Relaxed point defects in MnSbGa2Ni12 (I4/mmm)

Each is one defect in a periodic cell, named by the atoms that it adds and removes. Nearby atoms may have rearranged, and its site needn't be the most stable one. Unless it was free, the lattice is the bulk crystal's, which may come from another functional.

One interstitial H atom (Ga8HMn4Ni48Sb4, net moment 29.7 μB), relaxed in r2SCAN with the lattice free:
65
Lattice="7.1727 0.0002 -7.1565 -0.0009 7.1738 -7.1576 0.0002 7.1727 7.1565" pbc="T T T"
Ga 7.155 3.597 -10.724
Sb 7.162 7.174 -10.735
Ni 5.392 3.595 -8.961
Ni 3.565 5.415 -8.962
Ni 7.154 1.833 -8.909
Ni 7.157 5.356 -8.909
Ni 1.801 7.179 -8.91
Ni 5.332 7.154 -8.912
H 5.361 8.976 -8.936
Ni 7.157 12.536 -8.91
Mn 7.154 0.01 -7.145
Ni 5.385 1.779 -7.146
Sb 3.567 3.596 -7.144
Ga 7.156 3.596 -7.146
Ni 1.751 5.412 -7.146
Ni 5.386 5.408 -7.143
Ga 3.564 7.176 -7.144
Mn 7.164 7.172 -7.132
Ni 5.382 8.954 -7.119
Ga 7.161 10.773 -7.144
Ni 7.157 1.834 -5.384
Ni 7.157 5.355 -5.38
Ni 1.807 7.182 -5.385
Ni 5.329 7.179 -5.379
Ni 7.158 9.008 -5.379
Ni 7.155 12.529 -5.385
Ni 5.394 3.598 -5.335
Ni 3.566 5.422 -5.334
Ni 3.566 8.943 -5.33
Ni 5.393 10.77 -5.33
Ni 1.794 1.827 -3.571
Ni 5.341 1.823 -3.595
Mn 3.559 3.605 -3.582
Ga 7.159 3.602 -3.57
Ni 1.797 5.366 -3.57
Ni 5.337 5.37 -3.571
Ga 3.567 7.181 -3.568
Sb 7.155 7.181 -3.57
Ni 1.8 8.998 -3.57
Ni 5.338 8.998 -3.568
Mn 3.569 10.768 -3.569
Ni 1.798 12.539 -3.569
Ni 5.338 12.536 -3.57
Ni 3.541 1.773 -1.802
Ni 1.743 3.597 -1.805
Ni 5.391 3.623 -1.802
Ni 3.566 5.421 -1.805
Ni 1.808 7.18 -1.753
Ni 5.331 7.182 -1.753
Ni 3.569 8.944 -1.805
Ni 0.009 9.004 -1.755
Ni 1.748 10.772 -1.805
Ni 1.75 1.779 0.012
Sb 3.561 3.603 0.021
Ni 1.753 5.411 0.013
Ni 5.385 5.414 0.012
Ga 3.567 7.181 0.01
Ni 1.756 8.95 0.013
Ni 1.743 3.595 1.827
Ni 3.568 5.421 1.827
Ni 1.809 7.179 1.777
Ni 5.33 7.18 1.772
Ni 3.565 8.942 1.821
Ni 1.741 10.77 1.822
Ga 3.562 7.177 3.587
